Relaxed surfaces of Co2Al5 (P63/mmc)

Miller indices refer to the conventional cell with roughly a = 7.6 Å, c = 7.5 Å. A slab's termination, or an adsorbate's site, needn't be the most stable one. Unless it was free, the lattice is the bulk crystal's, which may come from another functional.

A (0001) slab (40 Al and 16 Co atoms), relaxed in RPBE:
56
Lattice="7.7292 0 0 0 13.3874 0 0 0 21.6635" pbc="T T F"
Al 0 13.369 7.005
Al 2.162 1.239 7.61
Al 5.567 1.239 7.61
Al 0 10.867 7.615
Al 3.865 4.671 7.748
Al 1.991 7.738 7.767
Al 5.738 7.738 7.767
Co 3.865 2.435 8.664
Co 0 8.79 8.683
Co 0 1.721 8.848
Al 1.492 3.646 8.781
Al 6.237 3.646 8.781
Al 2.375 10.234 8.806
Al 5.354 10.234 8.806
Co 1.487 12.508 8.846
Co 6.242 12.508 8.846
Al 3.865 12.786 8.754
Al 0 6.171 8.871
Co 3.865 8.373 9.14
Co 2.373 5.856 9.174
Co 5.356 5.856 9.174
Al 2.348 1.353 10.279
Al 5.382 1.353 10.279
Al 0 10.664 10.319
Al 3.865 4.075 10.46
Al 1.555 8.022 10.462
Al 6.174 8.022 10.462
Al 0 13.375 10.665
Al 3.865 6.706 10.998
Al 0 2.619 11.204
Al 2.31 12.059 11.202
Al 5.42 12.059 11.202
Al 3.865 9.418 11.345
Al 1.517 5.341 11.385
Al 6.212 5.341 11.385
Co 1.492 0.838 12.489
Co 6.238 0.838 12.489
Co 0 11.708 12.523
Al 3.865 0.522 12.793
Co 3.865 4.973 12.816
Co 2.377 7.573 12.817
Co 5.352 7.573 12.817
Al 2.372 3.047 12.882
Al 5.357 3.047 12.882
Al 0 7.296 12.91
Al 1.49 9.847 12.857
Al 6.239 9.847 12.857
Co 0 4.259 12.999
Co 3.865 11.291 12.981
Al 0 2.023 13.915
Al 1.873 12.344 13.897
Al 5.856 12.344 13.897
Al 3.865 9.214 14.049
Al 1.702 5.455 14.053
Al 6.027 5.455 14.053
Al 3.865 6.712 14.659

A (0001) slab with Cl added as an adsorbate (40 Al, 1 Cl and 16 Co atoms), relaxed in RPBE with the first 29 atoms held:
57
Lattice="7.7292 0 0 0 13.3874 0 0 0 21.6635" pbc="T T F"
Al 0 13.369 5.755
Al 2.162 1.239 6.36
Al 5.567 1.239 6.36
Al 0 10.867 6.365
Al 3.865 4.671 6.498
Al 1.991 7.738 6.517
Al 5.738 7.738 6.517
Co 3.865 2.435 7.414
Co 0 8.79 7.433
Al 1.492 3.646 7.531
Al 6.237 3.646 7.531
Al 3.865 12.786 7.504
Co 0 1.721 7.598
Al 0 6.171 7.621
Al 2.375 10.234 7.556
Al 5.354 10.234 7.556
Co 1.487 12.508 7.596
Co 6.242 12.508 7.596
Co 2.373 5.856 7.924
Co 5.356 5.856 7.924
Co 3.865 8.373 7.89
Al 2.348 1.353 9.029
Al 5.382 1.353 9.029
Al 0 10.664 9.069
Al 3.865 4.075 9.21
Al 1.555 8.022 9.212
Al 6.174 8.022 9.212
Al 0 13.375 9.415
Al 3.865 6.706 9.748
Al 0 2.604 9.943
Al 2.307 12.066 9.946
Al 5.422 12.066 9.946
Al 1.513 5.339 10.115
Al 6.216 5.339 10.115
Al 3.865 9.426 10.074
Co 1.494 0.845 11.238
Co 6.235 0.845 11.238
Co 0 11.707 11.273
Al 3.865 0.525 11.531
Al 2.378 3.049 11.646
Al 5.351 3.049 11.646
Co 3.865 4.978 11.603
Co 2.376 7.571 11.614
Co 5.353 7.571 11.614
Al 1.497 9.856 11.613
Al 6.232 9.856 11.613
Co 0 4.225 11.71
Al 0 7.331 11.692
Co 3.865 11.303 11.705
Al 1.879 12.351 12.642
Al 5.85 12.351 12.642
Al 0 2.01 12.67
Al 1.678 5.448 12.745
Al 6.051 5.448 12.745
Al 3.865 9.228 12.742
Al 3.865 6.7 13.447
Cl 3.865 6.72 15.629

A (0001) slab with Cl added as an adsorbate (40 Al, 1 Cl and 16 Co atoms), relaxed in RPBE with the first 29 atoms held:
57
Lattice="7.7292 0 0 0 13.3874 0 0 0 21.6635" pbc="T T F"
Al 0 13.369 5.755
Al 2.162 1.239 6.36
Al 5.567 1.239 6.36
Al 0 10.867 6.365
Al 3.865 4.671 6.498
Al 1.991 7.738 6.517
Al 5.738 7.738 6.517
Co 3.865 2.435 7.414
Co 0 8.79 7.433
Al 1.492 3.646 7.531
Al 6.237 3.646 7.531
Al 3.865 12.786 7.504
Co 0 1.721 7.598
Al 0 6.171 7.621
Al 2.375 10.234 7.556
Al 5.354 10.234 7.556
Co 1.487 12.508 7.596
Co 6.242 12.508 7.596
Co 2.373 5.856 7.924
Co 5.356 5.856 7.924
Co 3.865 8.373 7.89
Al 2.348 1.353 9.029
Al 5.382 1.353 9.029
Al 0 10.664 9.069
Al 3.865 4.075 9.21
Al 1.555 8.022 9.212
Al 6.174 8.022 9.212
Al 0 13.375 9.415
Al 3.865 6.706 9.748
Al 0 2.61 9.948
Al 2.309 12.061 9.951
Al 5.42 12.061 9.951
Al 1.514 5.345 10.124
Al 6.215 5.345 10.124
Al 3.865 9.412 10.103
Co 1.493 0.841 11.24
Co 6.236 0.841 11.24
Co 0 11.711 11.275
Al 3.865 0.523 11.532
Al 2.364 3.05 11.643
Al 5.365 3.049 11.643
Co 3.865 4.958 11.61
Co 2.384 7.596 11.574
Co 5.345 7.596 11.574
Al 1.505 9.862 11.627
Al 6.224 9.862 11.627
Co 0 4.245 11.724
Al 0 7.352 11.671
Co 3.865 11.297 11.724
Al 1.879 12.35 12.648
Al 5.85 12.35 12.648
Al 0 2.017 12.665
Al 1.671 5.483 12.764
Al 6.058 5.483 12.764
Al 3.865 9.261 12.86
Al 3.865 6.74 13.341
Cl 3.865 8.224 15.15

A (0001) slab with OH added as an adsorbate (40 Al, 16 Co, 1 H and 1 O atoms), relaxed in RPBE with the first 29 atoms held:
58
Lattice="7.7292 0 0 0 13.3874 0 0 0 21.6635" pbc="T T F"
Al 0 13.369 5.755
Al 2.162 1.239 6.36
Al 5.567 1.239 6.36
Al 0 10.867 6.365
Al 3.865 4.671 6.498
Al 1.991 7.738 6.517
Al 5.738 7.738 6.517
Co 3.865 2.435 7.414
Co 0 8.79 7.433
Al 1.492 3.646 7.531
Al 6.237 3.646 7.531
Al 3.865 12.786 7.504
Co 0 1.721 7.598
Al 0 6.171 7.621
Al 2.375 10.234 7.556
Al 5.354 10.234 7.556
Co 1.487 12.508 7.596
Co 6.242 12.508 7.596
Co 2.373 5.856 7.924
Co 5.356 5.856 7.924
Co 3.865 8.373 7.89
Al 2.348 1.353 9.029
Al 5.382 1.353 9.029
Al 0 10.664 9.069
Al 3.865 4.075 9.21
Al 1.555 8.022 9.212
Al 6.174 8.022 9.212
Al 0 13.375 9.415
Al 3.865 6.706 9.748
Al 5.419 12.062 9.949
Al 7.724 2.619 9.956
Al 2.311 12.062 9.951
Al 1.516 5.34 10.131
Al 3.871 9.418 10.092
Al 6.198 5.349 10.159
Co 1.495 0.845 11.238
Co 6.24 0.838 11.239
Co 0 11.703 11.272
Al 3.869 0.521 11.536
Al 2.391 3.051 11.629
Co 3.897 4.976 11.561
Co 2.368 7.578 11.611
Co 5.36 7.558 11.554
Al 6.249 9.834 11.599
Al 1.501 9.853 11.613
Al 5.363 3.05 11.652
Co 0.007 4.256 11.747
Al 7.721 7.259 11.687
Co 3.863 11.293 11.722
Al 5.854 12.338 12.641
Al 1.876 12.35 12.643
Al 0.007 2.026 12.665
Al 1.73 5.425 12.785
Al 3.893 9.213 12.779
Al 6.059 5.402 12.896
Al 3.921 6.682 13.344
O 5.2 5.912 14.573
H 5.695 6.514 15.155

A (0001) slab with OH added as an adsorbate (40 Al, 16 Co, 1 H and 1 O atoms), relaxed in RPBE with the first 29 atoms held:
58
Lattice="7.7292 0 0 0 13.3874 0 0 0 21.6635" pbc="T T F"
Al 0 13.369 5.755
Al 2.162 1.239 6.36
Al 5.567 1.239 6.36
Al 0 10.867 6.365
Al 3.865 4.671 6.498
Al 1.991 7.738 6.517
Al 5.738 7.738 6.517
Co 3.865 2.435 7.414
Co 0 8.79 7.433
Al 1.492 3.646 7.531
Al 6.237 3.646 7.531
Al 3.865 12.786 7.504
Co 0 1.721 7.598
Al 0 6.171 7.621
Al 2.375 10.234 7.556
Al 5.354 10.234 7.556
Co 1.487 12.508 7.596
Co 6.242 12.508 7.596
Co 2.373 5.856 7.924
Co 5.356 5.856 7.924
Co 3.865 8.373 7.89
Al 2.348 1.353 9.029
Al 5.382 1.353 9.029
Al 0 10.664 9.069
Al 3.865 4.075 9.21
Al 1.555 8.022 9.212
Al 6.174 8.022 9.212
Al 0 13.375 9.415
Al 3.865 6.706 9.748
Al 0 2.587 9.904
Al 2.317 12.097 9.959
Al 5.411 12.095 9.959
Al 1.491 5.319 10.143
Al 6.239 5.318 10.143
Al 3.864 9.417 10.096
Co 1.441 0.92 11.239
Co 6.287 0.919 11.238
Co 0 11.742 11.271
Al 3.863 0.561 11.526
Co 3.864 4.968 11.562
Co 2.35 7.56 11.579
Co 5.378 7.56 11.58
Al 1.522 9.906 11.622
Al 6.206 9.906 11.621
Al 2.379 3.051 11.682
Al 5.349 3.051 11.681
Al 0 7.442 11.658
Co 3.864 11.296 11.721
Co 0 4.01 11.755
Al 1.889 12.426 12.63
Al 5.839 12.425 12.629
Al 1.593 5.446 12.771
Al 6.136 5.446 12.77
Al 3.864 9.198 12.794
Al 7.724 1.761 13.022
Al 3.864 6.656 13.328
O 7.719 1.519 14.752
H 0.124 2.264 15.353
